Relaxed surfaces of Pd8ZnSb2 (Immm)

Miller indices refer to the conventional cell with roughly a = 4.2 Å, b = 7.4 Å, c = 11.8 Å. A slab's termination, or an adsorbate's site, needn't be the most stable one. Unless it was free, the lattice is the bulk crystal's, which may come from another functional.

A (010) slab (24 Pd, 6 Sb and 3 Zn atoms), relaxed in RPBE with the first 16 atoms held:
33
Lattice="4.2123 0 0 0 11.9658 0 0 0 24.0121" pbc="T T F"
Pd 0 1.733 5.916
Sb 2.106 3.712 5.881
Sb 2.106 8.254 5.881
Pd 0 10.233 5.916
Zn 2.106 0 6.175
Pd 2.106 5.983 7.349
Pd 0 4.075 7.634
Pd 0 7.891 7.634
Pd 2.106 1.959 7.939
Pd 2.106 10.007 7.939
Pd 0 0 8.106
Sb 0 2.226 9.639
Pd 2.106 4.301 9.639
Zn 0 5.983 9.639
Pd 2.106 7.665 9.639
Sb 0 9.739 9.639
Pd 0 0 11.106
Pd 2.106 1.938 11.358
Pd 2.106 10.028 11.358
Pd 0 4.077 11.629
Pd 0 7.889 11.629
Pd 2.106 5.983 11.862
Zn 2.106 0 13.316
Pd 0 1.72 13.309
Pd 0 10.246 13.309
Sb 2.106 3.781 13.446
Sb 2.106 8.185 13.446
Pd 2.106 5.983 14.938
Pd 0 4.018 15.055
Pd 0 7.948 15.055
Pd 2.106 1.84 15.236
Pd 2.106 10.126 15.236
Pd 0 0 15.412

A (010) slab (24 Pd, 6 Sb and 3 Zn atoms), relaxed in RPBE with the first 17 atoms held:
33
Lattice="4.2123 0 0 0 11.9658 0 0 0 24.0121" pbc="T T F"
Pd 0 0 6.074
Pd 2.106 1.846 6.251
Pd 2.106 10.12 6.251
Pd 0 4.027 6.445
Pd 0 7.939 6.445
Pd 2.106 5.983 6.57
Sb 2.106 3.775 8.056
Sb 2.106 8.191 8.056
Zn 2.106 0 8.163
Pd 0 1.723 8.173
Pd 0 10.243 8.173
Pd 2.106 5.983 9.639
Pd 0 4.063 9.86
Pd 0 7.903 9.86
Pd 2.106 1.92 10.138
Pd 2.106 10.046 10.138
Pd 0 0 10.36
Sb 0 2.253 11.838
Sb 0 9.713 11.838
Pd 2.106 4.344 11.872
Zn 0 5.983 11.866
Pd 2.106 7.622 11.872
Pd 0 0 13.359
Pd 2.106 1.966 13.529
Pd 2.106 10 13.529
Pd 0 4.077 13.868
Pd 0 7.888 13.868
Pd 2.106 5.983 14.189
Zn 2.106 0 15.283
Pd 0 1.718 15.563
Sb 2.106 3.687 15.617
Sb 2.106 8.279 15.617
Pd 0 10.247 15.563

A (010) slab with H added as an adsorbate (1 H, 48 Pd, 12 Sb and 6 Zn atoms), relaxed in RPBE with the first 32 atoms held:
67
Lattice="8.4245 0 0 0 11.9658 0 0 0 24.0121" pbc="T T F"
Pd 0 1.733 5.916
Pd 4.212 1.733 5.916
Sb 2.106 3.712 5.881
Sb 6.318 3.712 5.881
Sb 2.106 8.254 5.881
Sb 6.318 8.254 5.881
Pd 0 10.233 5.916
Pd 4.212 10.233 5.916
Zn 2.106 0 6.175
Zn 6.318 0 6.175
Pd 2.106 5.983 7.349
Pd 6.318 5.983 7.349
Pd 0 4.075 7.634
Pd 4.212 4.075 7.634
Pd 0 7.891 7.634
Pd 4.212 7.891 7.634
Pd 2.106 1.959 7.939
Pd 6.318 1.959 7.939
Pd 2.106 10.007 7.939
Pd 6.318 10.007 7.939
Pd 0 0 8.106
Pd 4.212 0 8.106
Sb 0 2.226 9.639
Sb 4.212 2.226 9.639
Pd 2.106 4.301 9.639
Pd 6.318 4.301 9.639
Zn 0 5.983 9.639
Zn 4.212 5.983 9.639
Pd 2.106 7.665 9.639
Pd 6.318 7.665 9.639
Sb 0 9.739 9.639
Sb 4.212 9.739 9.639
Pd 8.42 0 11.061
Pd 4.209 0 11.204
Pd 6.303 1.941 11.361
Pd 2.109 1.956 11.35
Pd 2.109 10.01 11.35
Pd 6.303 10.025 11.361
Pd 0.008 4.047 11.632
Pd 4.209 4.133 11.616
Pd 4.209 7.832 11.616
Pd 0.008 7.918 11.632
Pd 2.057 5.983 11.891
Pd 6.358 5.983 11.872
Zn 2.201 0 13.203
Zn 6.202 0 13.311
Pd 8.396 1.606 13.304
Pd 8.396 10.36 13.304
Pd 4.19 1.925 13.357
Sb 6.406 3.761 13.448
Sb 6.406 8.205 13.448
Pd 4.19 10.041 13.357
Sb 2.048 3.728 13.49
Sb 2.048 8.238 13.49
Pd 4.234 4.531 14.774
Pd 4.234 7.435 14.774
Pd 6.796 5.983 14.878
Pd 1.7 5.983 14.958
Pd 2.061 1.663 15.22
Pd 0.017 3.706 15.211
Pd 0.017 8.26 15.211
Pd 2.061 10.302 15.22
Pd 4.245 0 15.281
Pd 6.261 1.844 15.253
Pd 6.261 10.121 15.253
Pd 8.283 0 15.504
H 3.409 5.983 15.569

A (010) slab with H added as an adsorbate (1 H, 48 Pd, 12 Sb and 6 Zn atoms), relaxed in RPBE with the first 32 atoms held:
67
Lattice="8.4245 0 0 0 11.9658 0 0 0 24.0121" pbc="T T F"
Pd 0 1.733 5.916
Pd 4.212 1.733 5.916
Sb 2.106 3.712 5.881
Sb 6.318 3.712 5.881
Sb 2.106 8.254 5.881
Sb 6.318 8.254 5.881
Pd 0 10.233 5.916
Pd 4.212 10.233 5.916
Zn 2.106 0 6.175
Zn 6.318 0 6.175
Pd 2.106 5.983 7.349
Pd 6.318 5.983 7.349
Pd 0 4.075 7.634
Pd 4.212 4.075 7.634
Pd 0 7.891 7.634
Pd 4.212 7.891 7.634
Pd 2.106 1.959 7.939
Pd 6.318 1.959 7.939
Pd 2.106 10.007 7.939
Pd 6.318 10.007 7.939
Pd 0 0 8.106
Pd 4.212 0 8.106
Sb 0 2.226 9.639
Sb 4.212 2.226 9.639
Pd 2.106 4.301 9.639
Pd 6.318 4.301 9.639
Zn 0 5.983 9.639
Zn 4.212 5.983 9.639
Pd 2.106 7.665 9.639
Pd 6.318 7.665 9.639
Sb 0 9.739 9.639
Sb 4.212 9.739 9.639
Pd 0 0 11.078
Pd 4.212 0 11.195
Pd 2.115 1.944 11.356
Pd 6.31 1.944 11.356
Pd 2.115 10.021 11.356
Pd 6.31 10.021 11.356
Pd 0 4.066 11.618
Pd 4.212 4.103 11.611
Pd 0 7.9 11.618
Pd 4.212 7.863 11.611
Pd 2.107 5.983 11.902
Pd 6.317 5.983 11.902
Zn 2.192 0 13.264
Zn 6.233 0 13.264
Pd 0 1.643 13.313
Pd 0 10.323 13.313
Pd 4.212 1.89 13.361
Pd 4.212 10.076 13.361
Sb 2.014 3.729 13.465
Sb 6.41 3.729 13.465
Sb 2.014 8.237 13.465
Sb 6.41 8.237 13.465
Pd 4.212 4.584 14.64
Pd 4.212 7.382 14.64
Pd 1.692 5.983 14.921
Pd 6.732 5.983 14.921
Pd 2.108 1.755 15.239
Pd 6.317 1.755 15.239
Pd 0 3.757 15.249
Pd 0 8.209 15.249
Pd 2.108 10.211 15.239
Pd 6.317 10.211 15.239
Pd 4.212 0 15.309
Pd 0 0 15.489
H 0 5.983 15.605

A (010) slab with H added as an adsorbate (1 H, 48 Pd, 12 Sb and 6 Zn atoms), relaxed in RPBE with the first 32 atoms held:
67
Lattice="8.4245 0 0 0 11.9658 0 0 0 24.0121" pbc="T T F"
Pd 0 1.733 5.916
Pd 4.212 1.733 5.916
Sb 2.106 3.712 5.881
Sb 6.318 3.712 5.881
Sb 2.106 8.254 5.881
Sb 6.318 8.254 5.881
Pd 0 10.233 5.916
Pd 4.212 10.233 5.916
Zn 2.106 0 6.175
Zn 6.318 0 6.175
Pd 2.106 5.983 7.349
Pd 6.318 5.983 7.349
Pd 0 4.075 7.634
Pd 4.212 4.075 7.634
Pd 0 7.891 7.634
Pd 4.212 7.891 7.634
Pd 2.106 1.959 7.939
Pd 6.318 1.959 7.939
Pd 2.106 10.007 7.939
Pd 6.318 10.007 7.939
Pd 0 0 8.106
Pd 4.212 0 8.106
Sb 0 2.226 9.639
Sb 4.212 2.226 9.639
Pd 2.106 4.301 9.639
Pd 6.318 4.301 9.639
Zn 0 5.983 9.639
Zn 4.212 5.983 9.639
Pd 2.106 7.665 9.639
Pd 6.318 7.665 9.639
Sb 0 9.739 9.639
Sb 4.212 9.739 9.639
Pd 8.421 11.956 11.057
Pd 4.209 11.933 11.167
Pd 2.108 1.947 11.331
Pd 6.306 1.938 11.352
Pd 2.097 9.981 11.396
Pd 6.319 10.004 11.395
Pd 4.212 7.878 11.518
Pd 0.001 4.072 11.637
Pd 4.212 4.111 11.655
Pd 0.009 7.919 11.681
Pd 2.101 5.998 11.908
Pd 6.325 6.001 11.885
Zn 2.19 11.959 13.198
Pd 8.413 1.618 13.274
Pd 4.183 1.777 13.294
Pd 8.392 10.402 13.34
Zn 6.213 11.963 13.301
Sb 6.358 3.763 13.45
Pd 4.21 9.972 13.408
Sb 2.055 3.717 13.465
Sb 6.382 8.219 13.532
Sb 2.084 8.24 13.567
Pd 4.234 6.63 13.996
Pd 1.528 5.913 14.827
Pd 6.956 5.914 14.83
Pd 4.19 4.058 14.995
Pd 6.184 1.862 15.247
Pd 0.024 8.281 15.24
Pd 2.022 10.359 15.236
Pd 2.169 1.707 15.256
Pd 0.016 3.548 15.313
Pd 6.353 10.199 15.294
Pd 4.257 11.922 15.308
Pd 8.302 0.171 15.564
H 0.469 1.807 15.994

A (010) slab with H added as an adsorbate (1 H, 48 Pd, 12 Sb and 6 Zn atoms), relaxed in RPBE with the first 32 atoms held:
67
Lattice="8.4245 0 0 0 11.9658 0 0 0 24.0121" pbc="T T F"
Pd 0 1.733 5.916
Pd 4.212 1.733 5.916
Sb 2.106 3.712 5.881
Sb 6.318 3.712 5.881
Sb 2.106 8.254 5.881
Sb 6.318 8.254 5.881
Pd 0 10.233 5.916
Pd 4.212 10.233 5.916
Zn 2.106 0 6.175
Zn 6.318 0 6.175
Pd 2.106 5.983 7.349
Pd 6.318 5.983 7.349
Pd 0 4.075 7.634
Pd 4.212 4.075 7.634
Pd 0 7.891 7.634
Pd 4.212 7.891 7.634
Pd 2.106 1.959 7.939
Pd 6.318 1.959 7.939
Pd 2.106 10.007 7.939
Pd 6.318 10.007 7.939
Pd 0 0 8.106
Pd 4.212 0 8.106
Sb 0 2.226 9.639
Sb 4.212 2.226 9.639
Pd 2.106 4.301 9.639
Pd 6.318 4.301 9.639
Zn 0 5.983 9.639
Zn 4.212 5.983 9.639
Pd 2.106 7.665 9.639
Pd 6.318 7.665 9.639
Sb 0 9.739 9.639
Sb 4.212 9.739 9.639
Pd 0 0 11.044
Pd 4.212 0 11.193
Pd 2.115 1.951 11.365
Pd 6.309 1.951 11.365
Pd 2.115 10.014 11.365
Pd 6.309 10.014 11.365
Pd 0 4.064 11.624
Pd 4.212 4.113 11.615
Pd 0 7.902 11.624
Pd 4.212 7.853 11.615
Pd 2.084 5.983 11.887
Pd 6.341 5.983 11.887
Zn 2.23 0 13.249
Zn 6.195 0 13.249
Pd 0 1.585 13.286
Pd 0 10.381 13.286
Pd 4.212 1.898 13.379
Pd 4.212 10.067 13.379
Sb 2.029 3.738 13.47
Sb 6.395 3.738 13.47
Sb 2.029 8.228 13.47
Sb 6.395 8.228 13.47
Pd 4.212 4.594 14.661
Pd 4.212 7.372 14.661
Pd 1.644 5.983 14.875
Pd 6.781 5.983 14.875
Pd 2.088 1.731 15.241
Pd 6.336 1.731 15.241
Pd 0 3.7 15.211
Pd 0 8.266 15.211
Pd 2.088 10.235 15.241
Pd 6.336 10.235 15.241
Pd 4.212 0 15.323
Pd 0 0 15.555
H 0 0 17.103

A (010) slab with H added as an adsorbate (1 H, 48 Pd, 12 Sb and 6 Zn atoms), relaxed in RPBE with the first 32 atoms held:
67
Lattice="8.4245 0 0 0 11.9658 0 0 0 24.0121" pbc="T T F"
Pd 0 1.733 5.916
Pd 4.212 1.733 5.916
Sb 2.106 3.712 5.881
Sb 6.318 3.712 5.881
Sb 2.106 8.254 5.881
Sb 6.318 8.254 5.881
Pd 0 10.233 5.916
Pd 4.212 10.233 5.916
Zn 2.106 0 6.175
Zn 6.318 0 6.175
Pd 2.106 5.983 7.349
Pd 6.318 5.983 7.349
Pd 0 4.075 7.634
Pd 4.212 4.075 7.634
Pd 0 7.891 7.634
Pd 4.212 7.891 7.634
Pd 2.106 1.959 7.939
Pd 6.318 1.959 7.939
Pd 2.106 10.007 7.939
Pd 6.318 10.007 7.939
Pd 0 0 8.106
Pd 4.212 0 8.106
Sb 0 2.226 9.639
Sb 4.212 2.226 9.639
Pd 2.106 4.301 9.639
Pd 6.318 4.301 9.639
Zn 0 5.983 9.639
Zn 4.212 5.983 9.639
Pd 2.106 7.665 9.639
Pd 6.318 7.665 9.639
Sb 0 9.739 9.639
Sb 4.212 9.739 9.639
Pd 4.231 11.943 11.142
Pd 8.408 11.959 11.069
Pd 2.109 1.952 11.324
Pd 6.31 1.99 11.424
Pd 2.102 9.964 11.396
Pd 6.326 9.994 11.405
Pd 4.201 7.897 11.58
Pd 4.193 4.086 11.669
Pd 8.414 4.062 11.663
Pd 6.288 5.994 11.716
Pd 0.033 7.907 11.704
Pd 2.096 5.991 11.973
Zn 2.172 11.953 13.131
Zn 6.266 0 13.341
Pd 0.016 1.611 13.293
Pd 4.18 1.716 13.316
Pd 8.403 10.382 13.346
Pd 4.242 10.092 13.397
Sb 2.054 3.69 13.489
Sb 6.253 3.911 13.55
Sb 6.431 8.198 13.526
Sb 2.259 8.214 13.615
Pd 7.958 5.914 13.893
Pd 4.558 6.311 13.877
Pd 2.03 5.909 15.009
Pd 6.249 1.939 15.223
Pd 4.079 3.839 15.172
Pd 0.18 8.277 15.219
Pd 2.074 10.455 15.218
Pd 2.165 1.551 15.281
Pd 0.131 3.547 15.324
Pd 6.381 10.093 15.308
Pd 4.389 11.94 15.406
Pd 8.236 0.131 15.581
H 0.466 1.763 15.998

A (010) slab (48 Pd, 12 Sb and 6 Zn atoms), relaxed in RPBE with the first 32 atoms held:
66
Lattice="8.4245 0 0 0 11.9658 0 0 0 24.0121" pbc="T T F"
Pd 0 1.733 5.916
Pd 4.212 1.733 5.916
Sb 2.106 3.712 5.881
Sb 6.318 3.712 5.881
Sb 2.106 8.254 5.881
Sb 6.318 8.254 5.881
Pd 0 10.233 5.916
Pd 4.212 10.233 5.916
Zn 2.106 0 6.175
Zn 6.318 0 6.175
Pd 2.106 5.983 7.349
Pd 6.318 5.983 7.349
Pd 0 4.075 7.634
Pd 4.212 4.075 7.634
Pd 0 7.891 7.634
Pd 4.212 7.891 7.634
Pd 2.106 1.959 7.939
Pd 6.318 1.959 7.939
Pd 2.106 10.007 7.939
Pd 6.318 10.007 7.939
Pd 0 0 8.106
Pd 4.212 0 8.106
Sb 0 2.226 9.639
Sb 4.212 2.226 9.639
Pd 2.106 4.301 9.639
Pd 6.318 4.301 9.639
Zn 0 5.983 9.639
Zn 4.212 5.983 9.639
Pd 2.106 7.665 9.639
Pd 6.318 7.665 9.639
Sb 0 9.739 9.639
Sb 4.212 9.739 9.639
Pd 0 11.961 11.049
Pd 4.214 11.936 11.161
Pd 2.113 1.95 11.337
Pd 6.31 1.945 11.343
Pd 2.1 9.99 11.388
Pd 6.323 9.998 11.391
Pd 4.214 7.876 11.518
Pd 0.002 4.064 11.635
Pd 4.211 4.114 11.661
Pd 0.003 7.939 11.706
Pd 2.087 5.996 11.893
Pd 6.339 5.995 11.885
Zn 2.199 11.961 13.214
Pd 8.417 1.61 13.28
Pd 4.211 1.771 13.287
Pd 8.417 10.427 13.333
Zn 6.224 11.962 13.253
Pd 4.211 9.992 13.391
Sb 2.061 3.729 13.474
Sb 6.363 3.747 13.47
Sb 2.102 8.225 13.545
Sb 6.34 8.218 13.534
Pd 4.222 6.557 13.955
Pd 1.528 5.929 14.837
Pd 6.925 5.936 14.833
Pd 4.206 4.011 15.026
Pd 2.153 1.722 15.22
Pd 6.251 1.788 15.236
Pd 0.009 3.592 15.245
Pd 0.016 8.293 15.195
Pd 2.06 10.313 15.235
Pd 6.356 10.254 15.247
Pd 4.237 11.935 15.315
Pd 8.39 0.116 15.544

A (010) slab with S added as an adsorbate (48 Pd, 1 S, 12 Sb and 6 Zn atoms), relaxed in RPBE with the first 32 atoms held:
67
Lattice="8.4245 0 0 0 11.9658 0 0 0 24.0121" pbc="T T F"
Pd 0 1.733 5.916
Pd 4.212 1.733 5.916
Sb 2.106 3.712 5.881
Sb 6.318 3.712 5.881
Sb 2.106 8.254 5.881
Sb 6.318 8.254 5.881
Pd 0 10.233 5.916
Pd 4.212 10.233 5.916
Zn 2.106 0 6.175
Zn 6.318 0 6.175
Pd 2.106 5.983 7.349
Pd 6.318 5.983 7.349
Pd 0 4.075 7.634
Pd 4.212 4.075 7.634
Pd 0 7.891 7.634
Pd 4.212 7.891 7.634
Pd 2.106 1.959 7.939
Pd 6.318 1.959 7.939
Pd 2.106 10.007 7.939
Pd 6.318 10.007 7.939
Pd 0 0 8.106
Pd 4.212 0 8.106
Sb 0 2.226 9.639
Sb 4.212 2.226 9.639
Pd 2.106 4.301 9.639
Pd 6.318 4.301 9.639
Zn 0 5.983 9.639
Zn 4.212 5.983 9.639
Pd 2.106 7.665 9.639
Pd 6.318 7.665 9.639
Sb 0 9.739 9.639
Sb 4.212 9.739 9.639
Pd 4.213 0 11.119
Pd 8.405 0 11.16
Pd 2.093 1.908 11.348
Pd 6.314 1.947 11.333
Pd 6.314 10.019 11.333
Pd 2.093 10.058 11.348
Pd 0.001 4.071 11.623
Pd 4.235 4.099 11.604
Pd 0.001 7.895 11.623
Pd 4.235 7.867 11.604
Pd 2.085 5.983 11.887
Pd 6.368 5.983 11.943
Zn 6.326 0 13.204
Pd 4.179 1.742 13.323
Pd 8.392 1.809 13.344
Pd 4.179 10.224 13.323
Pd 8.392 10.156 13.344
Zn 2.051 0 13.37
Sb 2.206 3.74 13.411
Sb 2.206 8.226 13.411
Sb 6.249 3.669 13.49
Sb 6.249 8.296 13.49
Pd 0.028 4.493 14.672
Pd 0.028 7.473 14.672
Pd 2.422 5.983 14.908
Pd 6.052 5.983 14.898
Pd 6.259 1.637 15.237
Pd 6.259 10.329 15.237
Pd 2.04 1.918 15.269
Pd 4.235 3.816 15.304
Pd 4.235 8.15 15.304
Pd 2.04 10.048 15.269
Pd 0.07 0 15.372
Pd 4.018 0 15.415
S 4.244 5.983 16.394

A (010) slab with S added as an adsorbate (48 Pd, 1 S, 12 Sb and 6 Zn atoms), relaxed in RPBE with the first 32 atoms held:
67
Lattice="8.4245 0 0 0 11.9658 0 0 0 24.0121" pbc="T T F"
Pd 0 1.733 5.916
Pd 4.212 1.733 5.916
Sb 2.106 3.712 5.881
Sb 6.318 3.712 5.881
Sb 2.106 8.254 5.881
Sb 6.318 8.254 5.881
Pd 0 10.233 5.916
Pd 4.212 10.233 5.916
Zn 2.106 0 6.175
Zn 6.318 0 6.175
Pd 2.106 5.983 7.349
Pd 6.318 5.983 7.349
Pd 0 4.075 7.634
Pd 4.212 4.075 7.634
Pd 0 7.891 7.634
Pd 4.212 7.891 7.634
Pd 2.106 1.959 7.939
Pd 6.318 1.959 7.939
Pd 2.106 10.007 7.939
Pd 6.318 10.007 7.939
Pd 0 0 8.106
Pd 4.212 0 8.106
Sb 0 2.226 9.639
Sb 4.212 2.226 9.639
Pd 2.106 4.301 9.639
Pd 6.318 4.301 9.639
Zn 0 5.983 9.639
Zn 4.212 5.983 9.639
Pd 2.106 7.665 9.639
Pd 6.318 7.665 9.639
Sb 0 9.739 9.639
Sb 4.212 9.739 9.639
Pd 0.001 0 11.066
Pd 4.227 0 11.181
Pd 2.122 1.937 11.374
Pd 6.32 1.962 11.371
Pd 2.122 10.028 11.374
Pd 6.32 10.003 11.371
Pd 8.401 4.047 11.636
Pd 4.209 4.096 11.63
Pd 4.209 7.87 11.63
Pd 8.401 7.918 11.636
Pd 2.068 5.983 11.843
Pd 6.327 5.983 11.9
Zn 6.26 0 13.171
Zn 2.244 0 13.284
Pd 0.065 1.562 13.353
Pd 4.244 1.833 13.404
Sb 2.025 3.796 13.407
Sb 2.025 8.169 13.407
Pd 4.244 10.133 13.404
Pd 0.065 10.404 13.353
Sb 6.354 3.721 13.478
Sb 6.354 8.245 13.478
Pd 4.181 4.563 14.707
Pd 4.181 7.403 14.707
Pd 1.657 5.983 14.892
Pd 6.699 5.983 14.869
Pd 6.393 1.611 15.226
Pd 8.39 3.739 15.155
Pd 8.39 8.226 15.155
Pd 6.393 10.355 15.226
Pd 2.176 1.956 15.335
Pd 2.176 10.01 15.335
Pd 4.185 0 15.489
Pd 0.153 0 15.659
S 2.213 0 16.682

A (010) slab with S added as an adsorbate (48 Pd, 1 S, 12 Sb and 6 Zn atoms), relaxed in RPBE with the first 32 atoms held:
67
Lattice="8.4245 0 0 0 11.9658 0 0 0 24.0121" pbc="T T F"
Pd 0 1.733 5.916
Pd 4.212 1.733 5.916
Sb 2.106 3.712 5.881
Sb 6.318 3.712 5.881
Sb 2.106 8.254 5.881
Sb 6.318 8.254 5.881
Pd 0 10.233 5.916
Pd 4.212 10.233 5.916
Zn 2.106 0 6.175
Zn 6.318 0 6.175
Pd 2.106 5.983 7.349
Pd 6.318 5.983 7.349
Pd 0 4.075 7.634
Pd 4.212 4.075 7.634
Pd 0 7.891 7.634
Pd 4.212 7.891 7.634
Pd 2.106 1.959 7.939
Pd 6.318 1.959 7.939
Pd 2.106 10.007 7.939
Pd 6.318 10.007 7.939
Pd 0 0 8.106
Pd 4.212 0 8.106
Sb 0 2.226 9.639
Sb 4.212 2.226 9.639
Pd 2.106 4.301 9.639
Pd 6.318 4.301 9.639
Zn 0 5.983 9.639
Zn 4.212 5.983 9.639
Pd 2.106 7.665 9.639
Pd 6.318 7.665 9.639
Sb 0 9.739 9.639
Sb 4.212 9.739 9.639
Pd 8.42 0.003 11.04
Pd 4.217 11.936 11.15
Pd 2.118 1.928 11.348
Pd 6.309 1.937 11.347
Pd 2.097 10.012 11.394
Pd 6.33 9.999 11.397
Pd 4.212 7.887 11.518
Pd 0.001 4.081 11.608
Pd 4.213 4.095 11.678
Pd 8.422 7.935 11.73
Pd 2.092 5.984 11.879
Pd 6.331 5.983 11.886
Pd 0.01 1.639 13.266
Pd 4.213 1.721 13.296
Pd 0.01 10.464 13.305
Zn 6.223 11.947 13.271
Zn 2.206 11.95 13.315
Pd 4.211 10.024 13.419
Sb 2.052 3.727 13.464
Sb 6.384 3.714 13.465
Sb 2.118 8.216 13.525
Sb 6.29 8.214 13.533
Pd 4.201 6.512 13.922
Pd 1.484 5.926 14.79
Pd 6.905 5.919 14.805
Pd 4.229 3.975 15.005
Pd 6.25 1.756 15.242
Pd 8.408 8.236 15.216
Pd 2.194 1.811 15.264
Pd 8.418 3.579 15.274
Pd 2.051 10.193 15.344
Pd 6.379 10.241 15.325
Pd 4.196 11.923 15.382
Pd 0.031 0.22 15.593
S 8.421 10.139 16.619

A (010) slab (48 Pd, 12 Sb and 6 Zn atoms), relaxed in RPBE with the first 32 atoms held:
66
Lattice="8.4245 0 0 0 11.9658 0 0 0 24.0121" pbc="T T F"
Pd 0 1.733 5.916
Pd 4.212 1.733 5.916
Sb 2.106 3.712 5.881
Sb 6.318 3.712 5.881
Sb 2.106 8.254 5.881
Sb 6.318 8.254 5.881
Pd 0 10.233 5.916
Pd 4.212 10.233 5.916
Zn 2.106 0 6.175
Zn 6.318 0 6.175
Pd 2.106 5.983 7.349
Pd 6.318 5.983 7.349
Pd 0 4.075 7.634
Pd 4.212 4.075 7.634
Pd 0 7.891 7.634
Pd 4.212 7.891 7.634
Pd 2.106 1.959 7.939
Pd 6.318 1.959 7.939
Pd 2.106 10.007 7.939
Pd 6.318 10.007 7.939
Pd 0 0 8.106
Pd 4.212 0 8.106
Sb 0 2.226 9.639
Sb 4.212 2.226 9.639
Pd 2.106 4.301 9.639
Pd 6.318 4.301 9.639
Zn 0 5.983 9.639
Zn 4.212 5.983 9.639
Pd 2.106 7.665 9.639
Pd 6.318 7.665 9.639
Sb 0 9.739 9.639
Sb 4.212 9.739 9.639
Pd 0.004 0 11.064
Pd 4.219 0 11.187
Pd 6.319 1.964 11.346
Pd 6.319 10.002 11.346
Pd 2.124 1.937 11.364
Pd 2.124 10.029 11.364
Pd 4.21 4.11 11.618
Pd 8.404 4.056 11.628
Pd 4.21 7.856 11.618
Pd 8.404 7.909 11.628
Pd 2.075 5.983 11.871
Pd 6.329 5.983 11.919
Zn 6.245 0 13.166
Zn 2.223 0 13.338
Pd 0.042 1.614 13.311
Pd 0.042 10.352 13.311
Pd 4.249 1.884 13.361
Sb 2.001 3.765 13.442
Sb 2.001 8.201 13.442
Pd 4.249 10.082 13.361
Sb 6.388 3.696 13.507
Sb 6.388 8.27 13.507
Pd 4.185 4.591 14.652
Pd 4.185 7.375 14.652
Pd 1.613 5.983 14.882
Pd 6.763 5.983 14.855
Pd 6.384 1.595 15.225
Pd 8.403 3.691 15.249
Pd 8.403 8.275 15.249
Pd 6.384 10.371 15.225
Pd 4.149 0 15.326
Pd 2.186 1.887 15.265
Pd 2.186 10.079 15.265
Pd 0.211 0 15.508

A (010) slab with S added as an adsorbate (48 Pd, 1 S, 12 Sb and 6 Zn atoms), relaxed in RPBE with the first 32 atoms held:
67
Lattice="8.4245 0 0 0 11.9658 0 0 0 24.0121" pbc="T T F"
Pd 0 1.733 5.916
Pd 4.212 1.733 5.916
Sb 2.106 3.712 5.881
Sb 6.318 3.712 5.881
Sb 2.106 8.254 5.881
Sb 6.318 8.254 5.881
Pd 0 10.233 5.916
Pd 4.212 10.233 5.916
Zn 2.106 0 6.175
Zn 6.318 0 6.175
Pd 2.106 5.983 7.349
Pd 6.318 5.983 7.349
Pd 0 4.075 7.634
Pd 4.212 4.075 7.634
Pd 0 7.891 7.634
Pd 4.212 7.891 7.634
Pd 2.106 1.959 7.939
Pd 6.318 1.959 7.939
Pd 2.106 10.007 7.939
Pd 6.318 10.007 7.939
Pd 0 0 8.106
Pd 4.212 0 8.106
Sb 0 2.226 9.639
Sb 4.212 2.226 9.639
Pd 2.106 4.301 9.639
Pd 6.318 4.301 9.639
Zn 0 5.983 9.639
Zn 4.212 5.983 9.639
Pd 2.106 7.665 9.639
Pd 6.318 7.665 9.639
Sb 0 9.739 9.639
Sb 4.212 9.739 9.639
Pd 0.011 0.003 11.057
Pd 4.2 11.943 11.134
Pd 6.307 1.946 11.373
Pd 2.109 1.965 11.374
Pd 2.094 9.971 11.413
Pd 6.328 10.007 11.398
Pd 8.42 4.047 11.65
Pd 4.216 7.901 11.553
Pd 4.201 4.08 11.691
Pd 0.015 7.942 11.729
Pd 6.342 5.979 11.842
Pd 2.092 5.985 11.891
Zn 2.162 11.959 13.164
Zn 6.23 11.954 13.266
Pd 8.381 1.565 13.354
Pd 4.22 1.66 13.362
Pd 4.214 10.124 13.42
Pd 8.394 10.466 13.362
Sb 2.04 3.72 13.472
Sb 6.322 3.777 13.453
Sb 2.206 8.194 13.542
Sb 6.306 8.168 13.47
Pd 4.269 6.383 13.892
Pd 7.012 5.935 14.763
Pd 1.63 5.908 14.882
Pd 4.124 3.889 15.08
Pd 0.08 8.265 15.077
Pd 2.12 1.629 15.226
Pd 0.046 3.608 15.246
Pd 2.056 10.372 15.217
Pd 6.354 10.086 15.299
Pd 6.244 1.931 15.368
Pd 4.263 11.935 15.57
Pd 8.344 0.073 15.708
S 6.268 0.003 16.719

A (010) slab with S added as an adsorbate (48 Pd, 1 S, 12 Sb and 6 Zn atoms), relaxed in RPBE with the first 32 atoms held:
67
Lattice="8.4245 0 0 0 11.9658 0 0 0 24.0121" pbc="T T F"
Pd 0 1.733 5.916
Pd 4.212 1.733 5.916
Sb 2.106 3.712 5.881
Sb 6.318 3.712 5.881
Sb 2.106 8.254 5.881
Sb 6.318 8.254 5.881
Pd 0 10.233 5.916
Pd 4.212 10.233 5.916
Zn 2.106 0 6.175
Zn 6.318 0 6.175
Pd 2.106 5.983 7.349
Pd 6.318 5.983 7.349
Pd 0 4.075 7.634
Pd 4.212 4.075 7.634
Pd 0 7.891 7.634
Pd 4.212 7.891 7.634
Pd 2.106 1.959 7.939
Pd 6.318 1.959 7.939
Pd 2.106 10.007 7.939
Pd 6.318 10.007 7.939
Pd 0 0 8.106
Pd 4.212 0 8.106
Sb 0 2.226 9.639
Sb 4.212 2.226 9.639
Pd 2.106 4.301 9.639
Pd 6.318 4.301 9.639
Zn 0 5.983 9.639
Zn 4.212 5.983 9.639
Pd 2.106 7.665 9.639
Pd 6.318 7.665 9.639
Sb 0 9.739 9.639
Sb 4.212 9.739 9.639
Pd 8.421 11.956 11.125
Pd 4.214 11.932 11.156
Pd 2.114 1.928 11.34
Pd 6.31 1.932 11.341
Pd 2.097 10.006 11.384
Pd 6.327 10.002 11.385
Pd 4.212 7.901 11.493
Pd 0 4.078 11.613
Pd 4.212 4.098 11.676
Pd 0 7.904 11.667
Pd 2.09 5.986 11.886
Pd 6.334 5.986 11.887
Pd 0.002 1.744 13.312
Pd 4.211 1.73 13.289
Zn 2.129 11.95 13.286
Zn 6.296 11.95 13.279
Pd 4.211 10.012 13.373
Pd 0.001 10.234 13.358
Sb 2.05 3.718 13.483
Sb 6.374 3.718 13.485
Sb 2.087 8.217 13.541
Sb 6.335 8.216 13.543
Pd 4.212 6.4 13.733
Pd 4.211 3.958 15.045
Pd 1.828 5.922 14.975
Pd 6.595 5.922 14.977
Pd 2.142 1.767 15.255
Pd 6.283 1.761 15.251
Pd 0 3.752 15.343
Pd 8.423 8.086 15.288
Pd 2.071 10.213 15.267
Pd 6.354 10.219 15.262
Pd 4.21 11.927 15.329
Pd 0.003 0.057 15.439
S 0 5.93 16.438
